Relaxed structures: amorphous Co68P19Ni13

A learned potential made each cell by melting and quenching, and DFT then relaxed it at 0 K.

A cell of the glass, with its volume free (Co67Ni13P19), relaxed in r2SCAN:
99
Lattice="10.2558 0 0 0 10.2558 0 0 0 10.2558" pbc="T T T"
P 4.183 3.731 0.095
Ni 6.366 3.421 0.171
Co 3.633 6.722 0.186
Co 1.402 8.508 0.338
Co 9.786 10.071 0.307
Co 2.221 0.46 0.491
Co 3.991 9.087 0.531
Co 6.361 9.852 0.6
Ni 9.116 4.236 0.913
Co 9.694 6.769 1.036
Ni 0.569 2.279 1.082
Co 2.368 4.67 1.086
Co 5.751 7.512 1.084
Co 8.194 1.616 1.303
Co 7.291 5.759 1.489
P 1.8 6.734 1.65
Co 7.977 8.325 1.551
Co 3.597 2.691 1.912
Co 5.017 4.999 1.898
Co 5.865 1.484 1.958
P 3.746 0.57 2.129
Co 7.155 3.392 2.402
Ni 10.25 8.767 2.422
Co 2.446 9.065 2.442
P 9.78 0.643 2.477
Ni 3.984 7.127 2.635
P 1.686 3.311 2.788
Ni 0.529 5.165 2.798
Co 5.256 9.333 2.784
P 8.601 4.789 3.048
Co 7.56 10.227 3.031
Co 1.584 1.128 3.059
Ni 9.719 2.907 3.159
Co 6.558 7.312 3.263
Co 8.994 6.917 3.379
P 5.221 3.231 3.453
Co 3.154 4.983 3.573
Co 1.654 7.104 3.721
Co 6.528 4.983 4.15
Ni 5.822 1.08 4.251
Co 3.266 2.646 4.335
Co 3.549 0.176 4.416
P 3.391 8.301 4.466
Co 1.039 9.247 4.528
Co 8.646 8.892 4.618
Ni 9.689 1.015 4.726
Co 7.628 2.65 4.659
Co 4.968 6.878 5.031
Co 6.172 8.995 5.002
Co 9.321 4.937 5.08
P 1.282 5.478 5.112
Co 1.032 3.246 5.23
P 1.599 0.968 5.281
Co 7.601 6.888 5.406
Ni 10.192 7.22 5.568
Co 5.267 2.927 5.738
Co 7.53 0.397 5.962
Co 3.106 4.505 6.101
P 5.303 5.079 6.081
Co 2.623 7.087 6.086
Co 5.069 0.472 6.369
Co 7.437 4.337 6.445
P 8.796 2.247 6.462
Ni 2.548 9.57 6.517
Co 9.911 9.575 6.522
Co 3.019 1.899 6.601
Co 4.809 8.478 6.875
Co 0.516 1.664 7.123
Co 7.692 8.522 7.231
Co 8.838 6.25 7.322
P 1.046 8.052 7.295
Co 9.679 3.988 7.442
P 1.685 3.522 7.474
Co 1.113 5.783 7.454
Co 6.456 6.475 7.479
Co 6.931 2.232 7.669
Ni 4.163 6.239 7.675
P 4.698 1.903 7.991
Co 5.277 4.034 8.054
Co 8.783 0.508 8.229
Co 6.316 10.16 8.329
Co 2.862 7.988 8.588
Co 1.212 9.89 8.594
Co 3.692 10.164 8.575
Co 7.634 4.601 8.768
Co 2.964 4.714 8.886
Co 9.872 7.987 8.967
Co 2.534 2.192 9.076
Co 5.362 8.047 9.061
P 0.394 1.486 9.35
P 9.52 5.585 9.379
Co 8.809 2.636 9.47
Co 0.738 3.916 9.518
P 7.995 9.088 9.54
Co 7.656 6.949 9.626
P 6.929 1.456 9.771
Co 5.606 5.669 9.763
Ni 1.346 6.281 9.762
Co 4.638 1.425 10.197

A cell of the glass, with its volume free (Co69Ni13P19), relaxed in r2SCAN:
101
Lattice="10.3407 0 0 0 10.3407 0 0 0 10.3407" pbc="T T T"
Co 8.791 1.801 0.145
Co 2.948 3.816 0.216
Co 4.916 2.552 0.344
Co 6.596 0.869 0.426
Co 9.24 4.138 0.542
Co 0.477 6.395 0.568
Co 0.951 2.313 0.717
Ni 2.272 10.189 0.652
Co 4.176 7.917 0.887
Co 4.803 5.036 1.066
P 1.071 4.418 1.233
Co 8.769 7.069 1.384
Co 0.187 8.972 1.407
Co 8.246 9.788 1.381
Co 6.977 3.18 1.479
P 10.077 0.75 1.609
Co 3.225 1.748 1.584
Ni 6.29 6.931 1.656
P 2.147 8.19 1.739
P 5.891 9.302 1.746
Co 2.598 5.946 1.937
P 7.815 5.215 1.997
Co 5.546 1.07 2.527
P 4.905 3.137 2.568
Ni 3.746 9.783 2.597
Co 9.966 5.185 2.685
Ni 9.983 2.611 2.793
Co 1.538 0.668 2.928
Co 7.841 1.588 2.989
Co 1.968 3.316 2.988
P 8.961 8.446 3.012
P 4.452 6.318 3.089
Co 0.524 7.328 3.114
Co 6.116 4.895 3.292
Co 5.286 8.152 3.612
Co 7.136 9.703 3.594
Co 9.569 0.154 3.718
Co 7.57 6.868 3.826
Co 2.802 7.745 3.849
Co 8.262 3.947 3.877
Co 3.585 1.818 4.045
Co 3.893 4.407 4.032
Co 1.629 5.441 4.097
Co 6.14 2.552 4.486
P 2.929 9.992 4.642
Co 5.09 0.007 4.811
Co 0.137 3.822 4.77
Co 1.041 1.561 5.045
Co 9.649 6.166 4.957
Ni 8.783 8.609 5.168
Co 1.005 9.306 5.192
Co 8.863 2.12 5.297
P 6.813 4.56 5.449
Co 5.507 6.291 5.392
P 1.317 7.204 5.44
P 6.51 8.467 5.419
Co 2.357 3.601 5.543
Co 3.132 5.856 5.835
Co 7.303 0.38 5.865
Ni 4.042 8.274 5.87
P 9.653 0.055 6.077
P 5.289 1.567 6.284
Co 4.756 3.939 6.427
Co 8.844 4.45 6.373
Co 7.887 6.766 6.491
Co 2.96 1.716 6.61
Co 0.835 5.323 6.809
Co 7.065 2.718 6.916
Co 0.453 2.978 6.979
Co 10.138 7.666 7.006
Ni 0.991 0.525 7.414
Ni 4.324 10.153 7.356
Ni 2.279 7.54 7.461
Co 5.895 8.058 7.493
Ni 8.158 9.089 7.547
Co 4.393 6.204 7.64
Co 8.873 1.176 7.833
Co 6.784 5.024 7.76
Co 2.826 4.045 7.89
Co 6.445 0.496 8.294
Co 4.702 2.175 8.318
Co 8.823 3.548 8.536
Co 9.163 5.793 8.543
P 0.826 6.568 8.747
P 2.502 9.932 8.671
P 7.511 7.144 8.791
Co 4.058 8.331 8.902
P 0.228 2.168 8.981
Co 4.892 4.361 9.095
Ni 2.453 1.768 9.162
Co 0.856 4.351 9.228
Co 6.836 2.82 9.352
P 8.238 10.127 9.478
Ni 9.348 8.148 9.594
Co 0.149 0.079 9.731
Co 3.016 6.08 9.669
Co 5.493 6.613 9.658
Ni 1.669 8.251 9.789
Co 4.492 0.241 9.914
Co 6.451 8.795 9.992
Co 7.208 5.109 10.139

A cell of the glass, with its volume free (Co67Ni13P19), relaxed in r2SCAN:
99
Lattice="10.2806 0 0 0 10.2806 0 0 0 10.2806" pbc="T T T"
Co 9.248 9.218 0.147
Ni 5.792 10.253 0.114
Ni 6.308 6.501 0.156
Ni 7.772 2.697 0.314
Ni 0.162 6.711 0.3
Co 8.364 5.107 0.36
P 9.866 3.506 0.453
Co 9.853 1.329 0.634
P 8.332 7.236 0.625
Co 3.431 9.381 0.613
Co 4.34 3.688 0.972
P 7.771 0.591 1.173
P 5.041 7.986 1.174
Co 1.703 2.831 1.257
P 6.505 4.348 1.318
Co 1.162 8.955 1.337
Co 3.646 1.41 1.433
Co 2.608 5.375 1.501
Co 6.032 1.987 1.714
Co 7.083 8.757 1.655
Co 4.84 5.868 2.004
P 1.228 0.761 2.079
Co 0.184 4.827 2.121
P 1.032 6.935 2.288
Co 3.135 7.613 2.416
Co 9.375 7.898 2.422
Co 5.044 10.012 2.415
Ni 8.218 3.732 2.587
Co 7.357 6.289 2.674
Co 9.382 10.179 2.685
Ni 10.175 2.317 2.948
Co 3.514 3.964 3.134
Co 2.829 9.988 3.176
Co 7.071 0.332 3.427
Co 5.943 4.201 3.432
Co 5.446 7.829 3.492
Co 4.746 1.779 3.561
Co 2.339 2.06 3.747
Co 1.795 5.801 3.925
P 0.954 3.833 4.037
Co 7.598 8.352 4.023
Ni 1.186 8.271 4.191
Co 4.135 5.972 4.299
P 8.018 4.941 4.353
Ni 9.503 6.626 4.418
P 8.808 1.209 4.499
P 3.458 8.201 4.533
Co 0.793 0.462 4.57
Co 5.166 10.056 4.838
Ni 6.73 2.264 5.032
Co 9.261 3.282 5.021
Ni 6.353 6.048 5.238
Co 9.423 9.275 5.215
P 4.988 3.753 5.307
Co 2.803 4.118 5.417
Ni 3.835 1.852 5.711
Co 2.891 9.979 5.779
Co 7.267 10.252 5.917
Co 1.362 2.259 6.016
Co 0.639 5.1 6.002
Co 2.381 6.848 6.024
Co 7.956 7.62 6.161
Co 4.593 8.08 6.447
Co 8.57 5.361 6.484
Co 0.049 7.486 6.556
Ni 9.403 1.246 6.75
Co 4.392 5.454 6.782
Co 0.898 9.706 6.857
P 9.994 3.376 7.047
Co 6.439 4.033 6.953
P 6.784 1.716 7.211
Co 5.053 0.231 7.369
P 6.472 8.772 7.376
Co 4.212 3.236 7.614
Co 8.854 9.23 7.647
Co 2.559 1.294 7.692
Co 2.012 4.089 7.712
Co 6.308 6.555 7.759
P 3.417 7.026 8.013
Co 2.944 9.229 8.248
Co 8.201 2.979 8.271
Co 1.294 6.384 8.286
P 7.727 5.125 8.536
Co 8.996 7.008 8.54
Co 9.911 4.772 8.674
P 10.12 0.402 8.846
Co 0.57 2.469 8.88
Co 0.774 8.617 9.008
Co 5.694 2.041 9.119
Ni 7.891 0.691 9.151
Co 4.896 8.124 9.204
P 3.966 0.641 9.337
Co 3.72 5.191 9.284
Co 5.911 4.289 9.437
Co 7.236 8.537 9.37
Co 3.063 2.754 9.571
Co 1.773 0.604 10.017
Co 1.548 4.633 9.989
Co 2.549 7.319 10.135

A cell of the glass, with its volume free (Co69Ni13P19), relaxed in r2SCAN:
101
Lattice="10.319 0 0 0 10.319 0 0 0 10.319" pbc="T T T"
P 7.213 3.663 0.046
Co 5.69 5.396 0.184
Co 5.878 9.602 0.59
Co 8.146 5.829 0.829
Co 0.625 0.009 0.918
Co 1.752 4.253 0.881
Co 8.217 9.4 1.027
Ni 7.241 1.417 1.053
Ni 3.377 2.007 1.141
Co 6.53 7.484 1.334
P 10.257 5.357 1.443
Co 9.747 7.658 1.417
Ni 3.316 9.722 1.362
Co 5.65 3.162 1.525
Co 1.875 6.603 1.512
P 4.351 6.807 1.791
P 9.176 1.01 1.91
Ni 0.241 2.643 1.956
Co 3.892 4.62 2.028
Co 8.136 3.582 2.103
Co 5.239 0.718 2.202
P 1.329 8.763 2.198
Co 6.495 5.366 2.529
P 2.287 3.057 2.705
Ni 1.891 0.808 2.998
Co 7.983 7.989 3.075
Co 7.305 10.233 3.114
Co 1.116 4.832 3.227
Ni 8.988 5.749 3.212
Co 3.05 7.961 3.196
Co 5.464 8.604 3.17
Co 9.804 9.674 3.227
Ni 6.611 2.167 3.533
Co 4.112 2.194 3.589
Co 0.47 7.34 3.642
P 3.734 10.048 3.624
Co 8.987 1.906 3.917
P 5.344 4.015 3.921
Ni 4.615 6.234 4.027
P 9.78 3.976 4.29
P 2.267 6.303 4.401
Co 1.101 2.571 4.538
Co 7.575 4.113 4.524
Ni 3.223 4.229 4.637
Co 7.07 6.456 4.565
Co 1.544 9.237 4.759
Co 5.54 0.474 4.919
P 0.17 0.617 4.95
Co 8.999 7.875 5.242
Co 6.629 8.701 5.282
Co 8.204 0.061 5.352
Co 3.015 0.858 5.414
Co 3.993 8.737 5.5
Co 9.177 5.602 5.766
Co 7.228 2.18 5.939
Ni 1.16 4.728 5.906
Co 4.772 2.548 6.042
Co 5.587 4.837 5.974
P 5.278 7.062 6.071
Co 1.046 7.268 6.06
P 2.456 2.875 6.241
Co 9.425 3.032 6.279
Co 3.321 6.215 6.268
Co 10.224 9.387 6.663
Co 0.957 1.385 6.796
P 7.581 4.387 6.846
P 4.412 0.012 6.947
Co 7.227 6.67 6.962
Co 2.27 9.621 7.094
Co 7.933 8.954 7.32
Co 8.823 0.8 7.491
Co 3.552 4.284 7.513
Co 6.191 0.988 7.57
Co 9.434 7.08 7.679
Co 5.653 8.553 7.711
Co 3.294 1.703 8.003
Co 9.939 4.738 7.95
Co 1.657 5.923 7.97
Ni 3.303 7.726 8.12
Co 5.698 3.525 8.155
P 1.021 8.099 8.211
Co 5.188 6.07 8.267
P 10.128 2.419 8.354
Co 7.928 2.805 8.486
Co 0.767 0.131 8.78
Co 7.768 5.348 8.892
P 2.023 4.127 9.074
Ni 4.2 9.917 9.134
Co 7.356 10.221 9.249
Co 7.285 7.669 9.413
Co 9.494 8.883 9.413
Co 5.442 1.652 9.811
Co 1.304 2.304 9.837
Co 0.128 6.398 9.784
Co 4.071 3.69 9.88
P 2.535 0.565 10.026
Ni 9.231 1.224 10.008
Co 3.192 5.981 9.968
Co 4.716 7.761 10.06
Co 9.57 3.838 10.248
Co 1.837 8.389 10.177
